Relaxed structures from a DFT study of these cases:
- a C dangling bond (backed by three Si) with B in place of the C near the interface of SiO2 on the polar faces of 4H-SiC
- a C dangling bond (backed by three Si) near the interface of SiO2 on the polar faces of 4H-SiC

They can include metastable forms and reference structures, such as a clean host or a free molecule. Learned potentials proposed many of the starting structures, and made any amorphous part.

A periodic cell (C91H7O63Si120, charge -1), relaxed in r2SCAN:
281
Lattice="11.0972 0 0 -0.4268 11.089 0 -0.8096 0.6209 25.9901" pbc="T T T"
C 4.059 4.632 0.506
C 4.928 1.632 0.636
C 3.167 7.623 0.629
C 7.957 1.042 0.739
C 0.973 5.294 0.724
C 6.156 6.859 0.702
C 8.275 9.025 0.703
C 10.85 0.112 0.759
C 1.892 2.365 0.755
C 10.016 3.049 0.778
C 7.032 3.889 0.779
C 9.181 6.062 0.814
C 0.182 8.284 0.803
C 5.303 9.813 0.783
C 2.316 10.561 0.754
Si 3.558 2.872 1.196
Si 2.751 5.844 1.163
Si 1.477 0.722 1.344
Si 6.584 2.173 1.341
Si 0.658 3.527 1.327
Si 5.73 5.121 1.291
Si 7.853 7.318 1.349
Si 4.874 8.083 1.329
Si 1.894 8.827 1.336
Si 7.032 10.322 1.266
Si 4.026 11.046 1.349
Si 8.744 4.307 1.385
Si -0.221 6.574 1.431
Si 9.988 9.505 1.371
Si 9.639 1.365 1.484
C 2.75 5.839 3.125
C 6.594 2.15 3.235
C 3.633 2.899 3.17
C 5.729 5.11 3.197
C 7.874 7.317 3.235
C 4.876 8.069 3.217
C 1.903 8.802 3.231
C 7.033 10.31 3.191
C 4.033 11.035 3.237
C 1.465 0.653 3.263
C 9.603 1.387 3.326
C 0.613 3.613 3.253
C 8.735 4.354 3.262
C -0.224 6.57 3.288
C 9.999 9.518 3.258
Si 3.177 1.182 3.841
Si 5.305 3.383 3.838
Si 2.338 4.112 3.804
Si 7.438 5.59 3.848
Si 4.446 6.336 3.816
Si 1.497 7.068 3.842
Si 6.59 8.57 3.83
Si 6.167 0.429 3.852
Si 0.22 1.896 3.903
Si 8.299 2.629 3.88
Si 10.451 4.835 3.881
Si 9.582 7.803 3.881
Si 3.603 9.308 3.856
Si 0.62 10.029 3.873
Si 8.728 10.751 3.889
C 5.317 3.38 5.75
C 2.343 4.123 5.733
C 7.442 5.595 5.747
C 4.453 6.341 5.729
C 1.492 7.071 5.747
C 6.589 8.564 5.737
C 6.169 0.416 5.753
C 3.184 1.17 5.76
C 0.2 1.896 5.792
C 8.298 2.63 5.769
C 10.441 4.849 5.771
C 9.583 7.806 5.771
C 3.606 9.302 5.759
C 0.62 10.023 5.778
C 8.724 10.754 5.778
Si 1.481 0.667 6.394
Si 9.582 1.395 6.379
Si 6.587 2.138 6.373
Si 3.613 2.891 6.378
Si 0.64 3.627 6.372
Si 8.728 4.36 6.368
Si 5.73 5.109 6.358
Si 2.761 5.84 6.375
Si -0.218 6.576 6.366
Si 7.864 7.326 6.359
Si 4.883 8.065 6.365
Si 1.905 8.795 6.384
Si 10.011 9.53 6.394
Si 7.015 10.278 6.389
Si 4.035 11.026 6.383
C 5.727 5.113 8.249
C 7.862 7.333 8.242
C 1.479 0.671 8.294
C 9.577 1.392 8.26
C 6.582 2.127 8.264
C 3.613 2.886 8.288
C 0.644 3.629 8.261
C 8.73 4.358 8.253
C 2.759 5.842 8.283
C -0.213 6.583 8.251
C 4.886 8.065 8.268
C 1.907 8.797 8.283
C 10.01 9.536 8.286
C 7.014 10.28 8.289
C 4.034 11.021 8.289
Si 6.992 3.859 8.839
Si 9.162 6.115 8.829
Si 7.874 0.919 8.915
Si 4.882 1.653 8.937
Si 1.909 2.402 8.922
Si 10.039 3.108 8.851
Si 4.033 4.609 8.917
Si 1.052 5.347 8.91
Si 6.163 6.832 8.889
Si 3.188 7.566 8.916
Si 0.198 8.302 8.902
Si 8.296 9.047 8.904
Si 5.308 9.785 8.92
Si 2.331 10.524 8.915
Si -0.664 11.268 8.908
C 10.05 3.097 10.718
C 6.984 3.85 10.695
C 9.161 6.121 10.683
C 7.878 0.924 10.832
C 1.907 2.411 10.836
C 4.037 4.611 10.831
C 1.05 5.345 10.826
C 6.165 6.832 10.792
C 3.192 7.569 10.828
C 0.193 8.297 10.798
C 8.295 9.047 10.805
C 5.309 9.786 10.831
C 2.326 10.526 10.809
C -0.669 11.276 10.806
C 4.879 1.652 10.873
Si 8.731 4.356 11.11
Si 1.471 0.677 11.415
Si 5.77 5.094 11.396
Si -0.259 6.563 11.404
Si 7.881 7.301 11.396
Si 1.896 8.801 11.425
Si 10.013 9.545 11.403
Si 7.019 10.281 11.446
Si 9.586 1.427 11.457
Si 6.605 2.165 11.456
Si 3.6 2.903 11.504
Si 0.603 3.623 11.461
Si 2.763 5.846 11.46
Si 4.9 8.062 11.468
Si 4.021 11 11.483
C 8.737 4.341 12.837
C 1.475 0.679 13.276
C 5.813 5.082 13.281
C -0.287 6.536 13.311
C 7.899 7.273 13.297
C 1.877 8.799 13.304
C 10.015 9.561 13.277
C 7.019 10.282 13.339
C 9.583 1.455 13.442
C 6.618 2.178 13.394
C 0.564 3.628 13.421
C 2.781 5.861 13.371
C 4.917 8.057 13.416
C 4.018 10.982 13.409
C 3.581 2.922 13.473
Si 7.634 5.44 13.811
Si 8.354 2.881 13.894
Si 10.194 4.795 13.864
Si 4.552 6.301 13.933
Si 1.419 7.075 13.908
Si 9.594 7.818 13.861
Si 0.616 10.048 13.897
Si 8.728 10.78 13.941
Si 6.167 0.429 13.974
Si 3.162 1.149 13.972
Si 0.225 1.876 14.003
Si 5.346 3.414 13.973
Si 6.66 8.529 13.975
Si 3.555 9.219 14.042
Si 2.246 4.197 14.053
C 8.717 4.409 15.162
H 1.258 7.151 15.355
O 9.535 7.951 15.494
O 0.669 10.215 15.547
O 6.052 0.432 15.591
O 2.958 1.028 15.605
O 5.509 3.626 15.607
O 4.789 6.167 15.566
O 6.985 8.568 15.611
O 8.731 10.525 15.576
O 0.431 1.664 15.667
O 1.993 4.483 15.672
O 3.327 8.946 15.662
Si 8.483 9.014 16.144
Si 1.532 0.548 16.235
H 8.697 4.45 16.248
Si 5.184 4.917 16.532
H 10.394 1.76 17.095
Si 2.397 5.135 17.11
O 2.442 6.752 17.107
Si 3.079 8.249 17.122
Si 6.214 0.751 17.153
O 7.44 1.789 17.316
O 3.879 4.572 17.421
O 4.876 1.458 17.749
O 6.274 5.287 17.661
O 8.749 8.967 17.712
O 4.542 8.18 17.794
O 1.226 11.508 17.836
O 6.074 10.41 17.876
O 10.006 1.53 17.951
O 2.092 9.11 18.075
O 1.497 4.585 18.335
Si 8.598 2.154 18.388
O 8.716 3.777 18.517
Si 5.573 9.071 18.649
O 8.943 6.486 18.696
Si 8.388 7.992 18.948
Si 1.477 10.329 18.952
O 6.775 8.071 19.055
Si 4.552 2.217 19.151
O 2.991 2.609 19.283
Si 5.883 5.04 19.259
O 5.492 3.483 19.41
Si 8.702 5.08 19.485
O 0.06 10.015 19.648
Si 1.879 3.71 19.665
H 4.83 5.933 19.732
O 8.149 1.446 19.772
O 4.842 9.556 19.99
O 7.228 5.234 20.139
O 0.524 2.999 20.194
O 2.502 10.675 20.178
O 4.967 1.163 20.293
O 9.046 8.591 20.28
O 9.807 4.878 20.634
Si 4.055 10.77 20.69
Si 10.092 9.696 20.825
O 2.431 4.661 20.882
Si 8.662 1.169 21.279
Si -0.517 3.609 21.297
O 9.255 10.995 21.301
O 9.509 2.488 21.706
O 1.04 6.701 21.752
O -0.229 9.029 22.075
O 7.346 0.927 22.201
Si 1.648 5.256 22.187
O 4.52 10.676 22.234
O 0.407 4.223 22.492
Si 0.188 7.638 22.767
Si 5.625 11.536 23.082
O 9.95 6.803 23.197
O 2.535 5.528 23.505
O 5.239 1.601 23.823
O 1.143 7.915 24.044
O 8.842 4.459 24.093
O 4.101 3.707 24.213
O 2.655 1.554 24.309
O 9.723 2.012 24.282
O 5.07 5.993 24.313
O 3.933 8.191 24.272
O 6.667 8.253 24.277
O 2.368 10.114 24.337
O 8.713 10.367 24.334
O 6.166 10.66 24.311
O -0.004 11.24 24.321
Si 9.583 5.882 24.475
Si 3.667 5.175 24.621
Si 4.069 2.21 24.744
Si 5.314 7.514 24.826
Si 2.436 8.566 24.774
Si 7.319 9.671 24.841
Si 1.493 11.34 24.904
Si 9.635 11.632 24.889
Si 8.805 3.118 25.045
O 7.438 2.147 25.33
O -0.098 5.723 25.276
O 8.521 6.755 25.35
H 6.252 4.496 25.675
H -0.647 8.862 25.697
H 4.458 10.443 25.681

A periodic cell (C91H7O63Si120, charge +1), relaxed in r2SCAN:
281
Lattice="11.0972 0 0 -0.4268 11.089 0 -0.8096 0.6209 25.9901" pbc="T T T"
C 4.064 4.64 0.489
C 4.941 1.632 0.641
C 3.174 7.627 0.613
C 7.966 1.041 0.719
C 0.975 5.308 0.713
C 6.159 6.866 0.685
C 8.277 9.029 0.689
C 10.851 0.112 0.753
C 10.014 3.045 0.771
C 7.036 3.889 0.762
C 9.187 6.067 0.799
C 0.185 8.291 0.79
C 5.304 9.819 0.772
C 2.322 10.555 0.752
C 1.915 2.377 1.038
Si 3.68 2.913 1.215
Si 2.759 5.857 1.161
Si 6.608 2.175 1.338
Si 5.747 5.135 1.28
Si 7.855 7.323 1.34
Si 4.88 8.086 1.323
Si 1.898 8.809 1.334
Si 7.035 10.32 1.26
Si 1.453 0.61 1.387
Si 0.578 3.605 1.375
Si 8.737 4.321 1.377
Si -0.226 6.592 1.425
Si 9.981 9.494 1.367
Si 4.037 11.041 1.359
Si 9.635 1.363 1.486
C 2.751 5.842 3.115
C 6.597 2.15 3.224
C 3.609 2.894 3.177
C 8.734 4.356 3.25
C 5.729 5.112 3.181
C 7.875 7.318 3.223
C 4.878 8.071 3.206
C 1.906 8.801 3.223
C 9.998 9.518 3.248
C 7.034 10.311 3.181
C 4.035 11.035 3.235
C 1.468 0.664 3.282
C 9.602 1.386 3.32
C 0.619 3.608 3.276
C -0.222 6.573 3.278
Si 5.328 3.392 3.836
Si 2.341 4.135 3.824
Si 7.438 5.596 3.848
Si 4.45 6.342 3.818
Si 1.497 7.07 3.848
Si 6.591 8.57 3.83
Si 6.174 0.426 3.857
Si 3.19 1.169 3.863
Si 0.202 1.891 3.924
Si 8.3 2.633 3.885
Si 10.432 4.856 3.888
Si 9.578 7.803 3.883
Si 3.608 9.303 3.862
Si 0.613 10.003 3.881
Si 8.724 10.748 3.894
C 6.17 0.415 5.747
C 5.31 3.379 5.735
C 2.341 4.125 5.733
C 7.441 5.594 5.737
C 4.453 6.343 5.72
C 1.493 7.072 5.741
C 6.59 8.564 5.729
C 3.184 1.17 5.76
C 0.199 1.897 5.795
C 8.296 2.63 5.763
C 10.442 4.848 5.765
C 9.584 7.806 5.763
C 3.607 9.302 5.754
C 0.62 10.027 5.772
C 8.723 10.754 5.772
Si 1.48 0.665 6.407
Si 9.574 1.393 6.388
Si 6.586 2.133 6.377
Si 3.612 2.892 6.388
Si 0.637 3.63 6.384
Si 8.723 4.359 6.372
Si 5.729 5.114 6.359
Si 2.763 5.847 6.384
Si -0.216 6.581 6.372
Si 7.863 7.326 6.363
Si 4.885 8.066 6.37
Si 1.91 8.795 6.391
Si 10.006 9.53 6.4
Si 7.014 10.275 6.395
Si 4.039 11.022 6.393
C 8.73 4.359 8.246
C 5.725 5.111 8.24
C -0.214 6.582 8.245
C 7.861 7.333 8.236
C 1.478 0.671 8.291
C 9.576 1.393 8.257
C 6.579 2.128 8.257
C 3.612 2.886 8.283
C 0.642 3.629 8.259
C 2.758 5.843 8.278
C 4.886 8.064 8.263
C 1.906 8.798 8.277
C 10.01 9.536 8.28
C 7.013 10.28 8.284
C 4.034 11.021 8.285
Si 6.991 3.859 8.841
Si 9.161 6.115 8.832
Si 7.872 0.917 8.92
Si 4.882 1.652 8.944
Si 1.909 2.402 8.93
Si 10.036 3.108 8.855
Si 4.033 4.61 8.922
Si 1.052 5.349 8.916
Si 6.163 6.833 8.893
Si 3.189 7.567 8.921
Si 0.197 8.302 8.906
Si 8.295 9.046 8.908
Si 5.308 9.784 8.926
Si 2.331 10.523 8.92
Si -0.666 11.267 8.914
C 10.048 3.097 10.716
C 6.983 3.85 10.69
C 9.16 6.121 10.679
C 7.876 0.924 10.827
C 1.906 2.411 10.832
C 4.036 4.611 10.826
C 1.049 5.345 10.823
C 6.164 6.831 10.787
C 3.191 7.569 10.824
C 0.191 8.297 10.794
C 8.294 9.046 10.8
C 5.308 9.785 10.828
C 2.325 10.525 10.805
C -0.67 11.276 10.802
C 4.878 1.652 10.869
Si 8.729 4.357 11.112
Si 1.47 0.677 11.419
Si 5.769 5.095 11.399
Si -0.26 6.563 11.408
Si 7.879 7.301 11.399
Si 1.894 8.801 11.429
Si 10.011 9.544 11.407
Si 9.584 1.427 11.463
Si 6.604 2.165 11.46
Si 3.599 2.903 11.509
Si 0.602 3.624 11.466
Si 2.762 5.846 11.464
Si 4.899 8.061 11.474
Si 7.018 10.28 11.45
Si 4.02 10.999 11.488
C 8.737 4.339 12.836
C 1.475 0.679 13.273
C 5.813 5.081 13.278
C -0.288 6.535 13.308
C 7.898 7.272 13.294
C 1.875 8.797 13.301
C 10.014 9.56 13.274
C 7.018 10.281 13.336
C 9.582 1.454 13.438
C 6.617 2.177 13.39
C 0.563 3.627 13.416
C 2.781 5.86 13.368
C 4.917 8.055 13.414
C 4.017 10.981 13.406
C 3.581 2.922 13.468
Si 7.633 5.44 13.812
Si 8.353 2.879 13.895
Si 10.193 4.795 13.866
Si 4.551 6.299 13.937
Si 1.418 7.074 13.91
Si 9.593 7.817 13.863
Si 0.615 10.047 13.899
Si 8.727 10.779 13.943
Si 6.165 0.428 13.975
Si 3.161 1.148 13.972
Si 0.224 1.875 14.005
Si 5.345 3.413 13.974
Si 6.659 8.529 13.978
Si 3.553 9.216 14.044
Si 2.244 4.196 14.054
C 8.716 4.409 15.16
H 1.257 7.148 15.356
O 9.535 7.952 15.493
O 0.669 10.216 15.544
O 6.049 0.433 15.589
O 2.957 1.03 15.603
O 5.508 3.623 15.605
O 4.788 6.161 15.564
O 6.986 8.568 15.609
O 8.732 10.525 15.574
O 0.429 1.664 15.664
O 1.988 4.48 15.669
O 3.321 8.94 15.659
Si 8.484 9.015 16.148
Si 1.531 0.549 16.234
H 8.695 4.449 16.246
Si 5.18 4.911 16.535
H 10.398 1.752 17.11
Si 2.392 5.13 17.11
O 2.435 6.746 17.105
Si 3.074 8.242 17.121
Si 6.216 0.746 17.153
O 7.441 1.786 17.312
O 3.873 4.564 17.42
O 6.271 5.279 17.663
O 8.753 8.968 17.714
O 4.879 1.452 17.757
O 4.539 8.173 17.787
O 1.224 11.51 17.834
O 6.077 10.403 17.869
O 10.006 1.524 17.965
O 2.086 9.107 18.072
O 1.491 4.573 18.334
Si 8.596 2.156 18.383
O 8.72 3.778 18.511
Si 5.575 9.062 18.636
O 8.948 6.486 18.697
Si 8.387 7.99 18.945
Si 1.472 10.327 18.944
O 6.775 8.063 19.05
Si 4.553 2.213 19.155
O 2.989 2.595 19.29
Si 5.879 5.038 19.261
O 5.485 3.482 19.423
Si 8.698 5.08 19.478
O 0.053 10.025 19.645
Si 1.875 3.695 19.656
H 4.828 5.934 19.734
O 8.14 1.462 19.777
O 4.843 9.548 19.98
O 7.227 5.232 20.139
O 0.522 2.99 20.205
O 2.495 10.666 20.177
O 4.964 1.159 20.305
O 9.042 8.589 20.284
O 9.799 4.873 20.638
Si 4.05 10.758 20.669
Si 10.081 9.704 20.811
O 2.427 4.65 20.879
Si 8.655 1.175 21.273
Si -0.526 3.605 21.291
O 9.24 10.994 21.311
O 9.508 2.483 21.734
O 1.058 6.714 21.749
O -0.232 9.047 22.073
O 7.34 0.938 22.217
Si 1.641 5.254 22.165
O 4.513 10.652 22.224
O 0.395 4.234 22.496
Si 0.199 7.657 22.742
Si 5.612 11.515 23.057
O 9.974 6.81 23.197
O 2.524 5.513 23.505
O 5.194 1.547 23.835
O 1.143 7.936 24.041
O 8.83 4.469 24.094
O 4.131 3.707 24.223
O 9.78 2.038 24.315
O 5.082 5.998 24.3
O 3.941 8.194 24.258
O 6.686 8.246 24.269
O 2.404 10.14 24.335
O 8.708 10.381 24.326
O 6.156 10.655 24.306
O 0 11.225 24.327
O 2.586 1.625 24.401
Si 9.593 5.885 24.453
Si 3.682 5.183 24.581
Si 4.067 2.212 24.741
Si 2.446 8.576 24.749
Si 5.324 7.521 24.803
Si 7.315 9.675 24.822
Si 1.495 11.33 24.896
Si 9.636 11.627 24.869
Si 8.801 3.125 25.026
O 7.449 2.144 25.314
O -0.097 5.651 25.285
O 8.561 6.774 25.346
H 6.256 4.496 25.657
H -0.644 8.863 25.685
H 4.462 10.454 25.67

A periodic cell (C91H7O63Si120, charge -1), relaxed in HSE06:
281
Lattice="11.0972 0 0 -0.4268 11.089 0 -0.8096 0.6209 25.9901" pbc="T T T"
C 4.056 4.632 0.521
C 3.163 7.624 0.646
C 4.931 1.633 0.655
C 0.97 5.295 0.737
C 6.152 6.861 0.722
C 8.271 9.031 0.721
C 10.851 0.116 0.784
C 7.961 1.051 0.752
C 1.893 2.365 0.78
C 10.017 3.052 0.804
C 7.031 3.891 0.798
C 9.181 6.066 0.821
C 0.181 8.287 0.823
C 5.304 9.816 0.799
C 2.315 10.564 0.777
Si 3.561 2.872 1.214
Si 2.748 5.844 1.18
Si 5.727 5.122 1.306
Si 4.871 8.086 1.344
Si 7.032 10.331 1.284
Si 1.476 0.724 1.368
Si 6.585 2.176 1.362
Si 0.659 3.529 1.351
Si 8.743 4.312 1.403
Si -0.222 6.575 1.449
Si 7.852 7.32 1.361
Si 1.893 8.829 1.355
Si 9.985 9.507 1.389
Si 4.027 11.048 1.367
Si 9.639 1.367 1.508
C 2.75 5.84 3.135
C 3.635 2.9 3.181
C 5.728 5.112 3.209
C 7.874 7.319 3.246
C 4.875 8.072 3.23
C 1.903 8.803 3.245
C 7.033 10.313 3.205
C 1.465 0.653 3.28
C 9.603 1.388 3.345
C 6.594 2.152 3.251
C 0.613 3.615 3.269
C 8.734 4.356 3.277
C -0.225 6.571 3.304
C 9.998 9.52 3.273
C 4.034 11.037 3.251
Si 5.305 3.385 3.85
Si 2.339 4.114 3.814
Si 4.445 6.338 3.826
Si 6.59 8.572 3.838
Si 6.167 0.43 3.864
Si 3.178 1.184 3.852
Si 0.22 1.898 3.916
Si 8.299 2.631 3.892
Si 10.45 4.837 3.893
Si 7.436 5.592 3.857
Si 1.497 7.069 3.852
Si 9.581 7.804 3.892
Si 3.603 9.31 3.867
Si 0.619 10.029 3.885
Si 8.727 10.752 3.902
C 2.344 4.124 5.738
C 4.453 6.342 5.734
C 6.589 8.565 5.741
C 6.169 0.416 5.761
C 3.185 1.171 5.766
C 0.201 1.896 5.8
C 8.297 2.631 5.777
C 5.317 3.381 5.756
C 10.441 4.85 5.779
C 7.441 5.596 5.753
C 1.494 7.071 5.753
C 9.583 7.806 5.777
C 3.606 9.304 5.766
C 0.62 10.024 5.786
C 8.724 10.753 5.786
Si 1.482 0.667 6.398
Si 9.581 1.395 6.382
Si 6.586 2.138 6.377
Si 3.613 2.892 6.382
Si 0.641 3.628 6.375
Si 8.728 4.361 6.371
Si 5.729 5.11 6.36
Si 2.762 5.84 6.379
Si -0.217 6.577 6.368
Si 7.864 7.327 6.36
Si 4.883 8.066 6.368
Si 1.906 8.796 6.388
Si 10.011 9.53 6.399
Si 7.014 10.278 6.394
Si 4.035 11.027 6.387
C 5.726 5.114 8.247
C -0.211 6.583 8.249
C 7.861 7.334 8.24
C 1.48 0.67 8.294
C 9.577 1.391 8.259
C 6.582 2.126 8.263
C 3.614 2.886 8.287
C 0.645 3.629 8.259
C 8.73 4.358 8.254
C 2.76 5.842 8.282
C 4.886 8.065 8.267
C 1.908 8.797 8.283
C 10.011 9.536 8.287
C 7.014 10.28 8.289
C 4.035 11.021 8.289
Si 10.041 3.106 8.845
Si 6.991 3.858 8.833
Si 9.163 6.116 8.821
Si 7.875 0.919 8.912
Si 4.882 1.652 8.936
Si 1.91 2.402 8.92
Si 4.033 4.608 8.914
Si 1.053 5.346 8.906
Si 6.164 6.832 8.885
Si 3.189 7.566 8.913
Si 0.198 8.302 8.898
Si 8.296 9.047 8.9
Si 5.308 9.785 8.918
Si 2.332 10.524 8.912
Si -0.663 11.267 8.904
C 10.053 3.094 10.708
C 6.982 3.848 10.685
C 9.162 6.122 10.671
C 7.878 0.923 10.825
C 1.908 2.41 10.829
C 4.038 4.609 10.823
C 1.052 5.343 10.819
C 6.165 6.831 10.784
C 3.193 7.568 10.821
C 0.194 8.296 10.79
C 8.295 9.046 10.797
C 5.309 9.785 10.825
C 2.328 10.525 10.803
C -0.668 11.275 10.798
C 4.88 1.651 10.868
Si 8.732 4.355 11.086
Si 1.472 0.676 11.403
Si 9.587 1.426 11.448
Si 6.605 2.165 11.446
Si 5.771 5.093 11.383
Si 2.764 5.843 11.449
Si -0.258 6.561 11.391
Si 7.882 7.3 11.382
Si 1.897 8.8 11.414
Si 10.013 9.543 11.39
Si 7.019 10.281 11.435
Si 3.601 2.902 11.496
Si 0.604 3.622 11.451
Si 4.901 8.061 11.459
Si 4.022 10.999 11.476
C 8.739 4.338 12.81
C 1.475 0.678 13.262
C 5.818 5.081 13.264
C -0.285 6.531 13.293
C 7.9 7.268 13.278
C 1.878 8.796 13.29
C 10.016 9.557 13.26
C 7.019 10.28 13.325
C 9.582 1.452 13.427
C 6.62 2.178 13.379
C 0.563 3.626 13.407
C 2.784 5.859 13.355
C 4.918 8.055 13.402
C 4.019 10.98 13.401
C 3.581 2.922 13.46
Si 10.193 4.791 13.838
Si 7.638 5.435 13.785
Si 9.595 7.813 13.839
Si 8.356 2.881 13.868
Si 4.555 6.298 13.915
Si 1.42 7.071 13.888
Si 0.617 10.046 13.878
Si 8.728 10.774 13.923
Si 6.169 0.43 13.962
Si 3.16 1.147 13.958
Si 0.224 1.873 13.988
Si 5.348 3.415 13.955
Si 2.245 4.197 14.037
Si 6.664 8.526 13.953
Si 3.555 9.215 14.029
C 8.72 4.406 15.126
H 1.261 7.142 15.336
O 4.793 6.163 15.544
O 9.539 7.942 15.47
O 0.668 10.213 15.524
O 6.062 0.446 15.579
O 2.949 1.026 15.588
O 0.426 1.656 15.649
O 5.512 3.631 15.586
O 6.991 8.56 15.584
O 3.325 8.941 15.648
O 8.735 10.51 15.554
O 1.989 4.487 15.654
Si 8.486 9.001 16.118
Si 1.526 0.542 16.214
H 8.703 4.445 16.212
Si 5.182 4.916 16.511
Si 6.212 0.755 17.142
H 10.389 1.772 17.076
Si 2.396 5.138 17.089
O 2.442 6.753 17.082
Si 3.072 8.25 17.108
O 7.445 1.776 17.323
O 3.876 4.574 17.395
O 6.264 5.281 17.647
O 4.879 1.471 17.735
O 8.747 8.944 17.684
O 4.526 8.194 17.796
O 1.22 11.49 17.814
O 10.012 1.555 17.937
O 6.054 10.412 17.862
O 2.075 9.098 18.058
O 1.505 4.598 18.323
Si 8.602 2.158 18.386
O 8.702 3.78 18.508
Si 5.567 9.078 18.644
O 8.935 6.481 18.703
Si 8.383 7.99 18.932
Si 1.475 10.32 18.937
O 6.773 8.08 19.039
Si 4.542 2.222 19.136
Si 5.869 5.04 19.242
O 2.984 2.616 19.267
O 5.475 3.489 19.404
Si 8.687 5.075 19.483
Si 1.881 3.723 19.652
H 4.819 5.939 19.71
O 0.067 10.017 19.654
O 8.174 1.453 19.774
O 4.856 9.562 19.993
O 7.21 5.233 20.126
O 0.524 3.017 20.176
O 2.51 10.662 20.153
O 4.953 1.167 20.273
O 9.046 8.597 20.255
O 9.781 4.856 20.639
Si 4.056 10.774 20.678
Si 10.092 9.686 20.82
O 2.433 4.666 20.872
Si 8.673 1.163 21.281
Si -0.514 3.603 21.29
O 9.249 10.977 21.302
O 9.539 2.464 21.715
O 1.047 6.693 21.766
O -0.24 9.004 22.067
O 7.348 0.934 22.195
Si 1.656 5.247 22.185
O 4.521 10.697 22.223
O 0.415 4.216 22.477
Si 0.192 7.628 22.777
Si 5.628 11.543 23.078
O 9.963 6.792 23.223
O 2.54 5.501 23.507
O 5.244 1.597 23.837
O 1.151 7.919 24.047
O 8.844 4.459 24.128
O 4.121 3.706 24.239
O 2.663 1.556 24.334
O 9.714 2.012 24.31
O 5.061 6.002 24.332
O 3.93 8.2 24.296
O 6.664 8.256 24.309
O 6.173 10.66 24.299
O -0.004 11.256 24.348
O 2.358 10.119 24.362
O 8.716 10.371 24.367
Si 9.587 5.88 24.502
Si 3.668 5.171 24.634
Si 4.079 2.208 24.762
Si 5.308 7.519 24.848
Si 2.432 8.572 24.791
Si 7.316 9.679 24.858
Si 1.492 11.349 24.928
Si 9.635 11.638 24.917
Si 8.804 3.118 25.076
O -0.1 5.725 25.309
O 7.439 2.151 25.368
O 8.529 6.752 25.375
H 6.25 4.498 25.694
H -0.648 8.867 25.719
H 4.462 10.447 25.697
